Relaxed structures from a DFT study of pyrrole adsorbed on bare Ir(111)

They can include metastable forms and reference structures, such as a clean host or a free molecule. Learned potentials proposed many of the starting structures, and made any amorphous part.

A slab (C4H5Ir64N), relaxed in r2SCAN+rVV10 with the first 32 atoms held:
74
Lattice="10.8437 0 0 -5.4218 9.3909 0 0 0 28" pbc="T T F"
Ir 0 1.565 5
Ir 2.711 1.565 5
Ir 5.422 1.565 5
Ir 8.133 1.565 5
Ir -1.355 3.913 5
Ir 1.355 3.913 5
Ir 4.066 3.913 5
Ir 6.777 3.913 5
Ir -2.711 6.261 5
Ir 0 6.261 5
Ir 2.711 6.261 5
Ir 5.422 6.261 5
Ir -4.066 8.608 5
Ir -1.355 8.608 5
Ir 1.355 8.608 5
Ir 4.066 8.608 5
Ir 1.355 0.783 7.213
Ir 4.066 0.783 7.213
Ir 6.777 0.783 7.213
Ir 9.488 0.783 7.213
Ir 0 3.13 7.213
Ir 2.711 3.13 7.213
Ir 5.422 3.13 7.213
Ir 8.133 3.13 7.213
Ir -1.355 5.478 7.213
Ir 1.355 5.478 7.213
Ir 4.066 5.478 7.213
Ir 6.777 5.478 7.213
Ir -2.711 7.826 7.213
Ir 0 7.826 7.213
Ir 2.711 7.826 7.213
Ir 5.422 7.826 7.213
Ir 5.426 0.005 9.384
Ir -1.353 2.348 9.389
Ir 1.365 2.348 9.391
Ir 4.078 2.357 9.399
Ir 6.779 2.352 9.392
Ir 0.006 4.689 9.396
Ir 2.735 4.688 9.405
Ir 5.431 4.696 9.435
Ir 8.121 4.689 9.4
Ir -1.357 7.033 9.386
Ir 1.368 7.031 9.391
Ir 4.08 7.034 9.402
Ir 6.769 7.029 9.405
Ir -5.416 9.384 9.388
Ir -2.706 9.388 9.389
Ir 2.716 9.388 9.392
Ir 5.422 1.527 11.548
Ir -2.692 6.267 11.544
Ir 2.672 6.278 11.543
Ir 0.005 1.565 11.562
Ir 2.708 1.562 11.562
Ir 8.144 1.554 11.56
Ir -1.341 3.905 11.564
Ir 1.351 3.905 11.565
Ir -0.009 6.261 11.562
Ir -4.058 8.629 11.555
Ir -1.354 8.601 11.562
Ir 1.349 8.605 11.559
Ir 4.064 8.634 11.559
Ir 4.073 3.886 11.667
Ir 6.795 3.877 11.653
Ir 5.408 6.306 11.701
C 4.742 4.276 13.644
C 6.213 3.932 13.71
C 4.749 5.766 13.737
H 3.87 6.325 14.032
C 6.053 6.169 14.121
H 6.49 2.997 14.191
H 4.076 3.742 14.325
N 6.836 5.085 14.319
H 7.846 5.173 14.284
H 6.383 7.157 14.405

A slab (C4H5Ir64N), relaxed in r2SCAN+rVV10 with the first 32 atoms held:
74
Lattice="10.8437 0 0 -5.4218 9.3909 0 0 0 28" pbc="T T F"
Ir 0 1.565 5
Ir 2.711 1.565 5
Ir 5.422 1.565 5
Ir 8.133 1.565 5
Ir -1.355 3.913 5
Ir 1.355 3.913 5
Ir 4.066 3.913 5
Ir 6.777 3.913 5
Ir -2.711 6.261 5
Ir 0 6.261 5
Ir 2.711 6.261 5
Ir 5.422 6.261 5
Ir -4.066 8.608 5
Ir -1.355 8.608 5
Ir 1.355 8.608 5
Ir 4.066 8.608 5
Ir 1.355 0.783 7.213
Ir 4.066 0.783 7.213
Ir 6.777 0.783 7.213
Ir 9.488 0.783 7.213
Ir 0 3.13 7.213
Ir 2.711 3.13 7.213
Ir 5.422 3.13 7.213
Ir 8.133 3.13 7.213
Ir -1.355 5.478 7.213
Ir 1.355 5.478 7.213
Ir 4.066 5.478 7.213
Ir 6.777 5.478 7.213
Ir -2.711 7.826 7.213
Ir 0 7.826 7.213
Ir 2.711 7.826 7.213
Ir 5.422 7.826 7.213
Ir 1.357 2.345 9.382
Ir 4.072 2.343 9.384
Ir -1.346 2.371 9.42
Ir 6.79 2.351 9.384
Ir -2.696 4.699 9.411
Ir -0.008 4.693 9.403
Ir 2.709 4.689 9.389
Ir 5.435 4.693 9.386
Ir -4.037 7.026 9.421
Ir -1.353 7.027 9.403
Ir 1.34 7.024 9.415
Ir 4.074 7.041 9.383
Ir -5.418 9.387 9.388
Ir -2.707 9.382 9.383
Ir 0.001 9.38 9.386
Ir 2.717 9.389 9.378
Ir 1.401 3.884 11.548
Ir 6.733 3.885 11.542
Ir -1.355 8.652 11.545
Ir 0.014 1.54 11.561
Ir 8.125 1.541 11.553
Ir 2.717 1.562 11.561
Ir 5.426 1.556 11.559
Ir 4.066 3.908 11.557
Ir 0.036 6.272 11.591
Ir 2.728 6.26 11.56
Ir 5.395 6.263 11.555
Ir -4.078 8.627 11.559
Ir 1.365 8.616 11.558
Ir 4.06 8.607 11.56
Ir -1.343 3.86 11.783
Ir -2.752 6.29 11.789
N -0.52 5.949 13.635
C -0.694 4.493 13.699
C -1.866 6.532 13.698
C -2.09 4.194 13.789
C -2.828 5.479 13.793
H 0.114 3.94 14.159
H -1.932 7.512 14.153
H 8.36 3.305 14.264
H 7.053 5.586 14.273
H 0.149 6.332 14.297

A slab (C4H5Ir64N), relaxed in rev-vdW-DF2 with the first 32 atoms held:
74
Lattice="10.9141 0 0 -5.4571 9.4519 0 0 0 28.182" pbc="T T F"
Ir 0 1.575 5.033
Ir 2.729 1.575 5.033
Ir 5.457 1.575 5.033
Ir 8.186 1.575 5.033
Ir -1.364 3.938 5.033
Ir 1.364 3.938 5.033
Ir 4.092 3.938 5.033
Ir 6.821 3.938 5.033
Ir -2.729 6.302 5.033
Ir 0 6.302 5.033
Ir 2.729 6.302 5.033
Ir 5.457 6.302 5.033
Ir -4.092 8.664 5.033
Ir -1.364 8.664 5.033
Ir 1.364 8.664 5.033
Ir 4.092 8.664 5.033
Ir 1.364 0.788 7.26
Ir 4.092 0.788 7.26
Ir 6.821 0.788 7.26
Ir 9.55 0.788 7.26
Ir 0 3.15 7.26
Ir 2.729 3.15 7.26
Ir 5.457 3.15 7.26
Ir 8.186 3.15 7.26
Ir -1.364 5.514 7.26
Ir 1.364 5.514 7.26
Ir 4.092 5.514 7.26
Ir 6.821 5.514 7.26
Ir -2.729 7.877 7.26
Ir 0 7.877 7.26
Ir 2.729 7.877 7.26
Ir 5.457 7.877 7.26
Ir -1.36 2.36 9.446
Ir 1.369 2.37 9.439
Ir 4.102 2.36 9.45
Ir 6.828 2.354 9.448
Ir -2.718 4.725 9.448
Ir 5.461 4.724 9.447
Ir -4.086 7.083 9.45
Ir -2.709 9.441 9.448
Ir 5.453 9.444 9.439
Ir 0.004 4.747 9.476
Ir 2.73 4.742 9.467
Ir -1.344 7.081 9.46
Ir 1.362 7.09 9.47
Ir 4.08 7.08 9.467
Ir 0.017 9.439 9.46
Ir 2.713 9.438 9.476
Ir 0.008 1.571 11.633
Ir 2.727 1.571 11.632
Ir 5.46 1.603 11.632
Ir 8.195 1.597 11.636
Ir -1.378 3.919 11.636
Ir 1.371 3.887 11.618
Ir 4.11 3.922 11.638
Ir 6.826 3.936 11.64
Ir -2.751 6.285 11.632
Ir 5.48 6.295 11.638
Ir -4.09 8.668 11.632
Ir -1.399 8.684 11.612
Ir 4.141 8.684 11.618
Ir 2.766 6.28 11.679
Ir -0.02 6.262 11.841
Ir 1.388 8.701 11.841
N 2.189 6.613 13.726
C 0.834 6.031 13.775
C 2.016 8.077 13.775
C -0.129 7.096 13.861
C 0.613 8.38 13.861
H 0.757 5.054 14.252
H -1.106 6.991 14.333
H 2.824 8.631 14.251
H 0.216 9.277 14.333
H 2.85 6.231 14.412

A slab (C4H5Ir64N), relaxed in vdW-DF2 with the first 32 atoms held:
74
Lattice="11.2731 0 0 -5.6365 9.7628 0 0 0 29.1088" pbc="T T F"
Ir 0 1.627 5.198
Ir 2.818 1.627 5.198
Ir 5.637 1.627 5.198
Ir 8.455 1.627 5.198
Ir -1.409 4.068 5.198
Ir 1.409 4.068 5.198
Ir 4.227 4.068 5.198
Ir 7.045 4.068 5.198
Ir -2.818 6.509 5.198
Ir 0 6.509 5.198
Ir 2.818 6.509 5.198
Ir 5.637 6.509 5.198
Ir -4.227 8.949 5.198
Ir -1.409 8.949 5.198
Ir 1.409 8.949 5.198
Ir 4.227 8.949 5.198
Ir 1.409 0.814 7.499
Ir 4.227 0.814 7.499
Ir 7.045 0.814 7.499
Ir 9.864 0.814 7.499
Ir 0 3.254 7.499
Ir 2.818 3.254 7.499
Ir 5.637 3.254 7.499
Ir 8.455 3.254 7.499
Ir -1.409 5.695 7.499
Ir 1.409 5.695 7.499
Ir 4.227 5.695 7.499
Ir 7.045 5.695 7.499
Ir -2.818 8.136 7.499
Ir 0 8.136 7.499
Ir 2.818 8.136 7.499
Ir 5.637 8.136 7.499
Ir 1.411 2.453 9.74
Ir -2.798 9.751 9.748
Ir 5.627 9.756 9.74
Ir -1.408 2.44 9.751
Ir 4.236 2.438 9.754
Ir 7.051 2.43 9.752
Ir -2.807 4.882 9.752
Ir 0.003 4.916 9.797
Ir 2.816 4.904 9.778
Ir 5.639 4.88 9.752
Ir -4.221 7.316 9.754
Ir -1.385 7.315 9.771
Ir 1.405 7.324 9.774
Ir 4.207 7.312 9.778
Ir 0.018 9.745 9.771
Ir 2.79 9.743 9.797
Ir 0.009 1.622 12.011
Ir 2.815 1.623 12.009
Ir 5.636 1.659 12.013
Ir 8.465 1.654 12.021
Ir -1.427 4.046 12.021
Ir 1.417 4.004 11.993
Ir 4.246 4.047 12.018
Ir 7.049 4.066 12.02
Ir -2.846 6.493 12.013
Ir 5.664 6.503 12.018
Ir -4.225 8.954 12.009
Ir -1.458 8.978 11.983
Ir 4.287 8.974 11.993
Ir 2.863 6.483 12.065
Ir -0.027 6.453 12.274
Ir 1.444 9.001 12.274
N 2.228 6.849 14.192
C 0.859 6.266 14.26
C 2.05 8.326 14.26
C -0.091 7.335 14.37
C 0.649 8.616 14.37
H 0.787 5.293 14.724
H 2.856 8.874 14.723
H -1.07 7.232 14.812
H 0.249 9.515 14.813
H 2.883 6.47 14.877
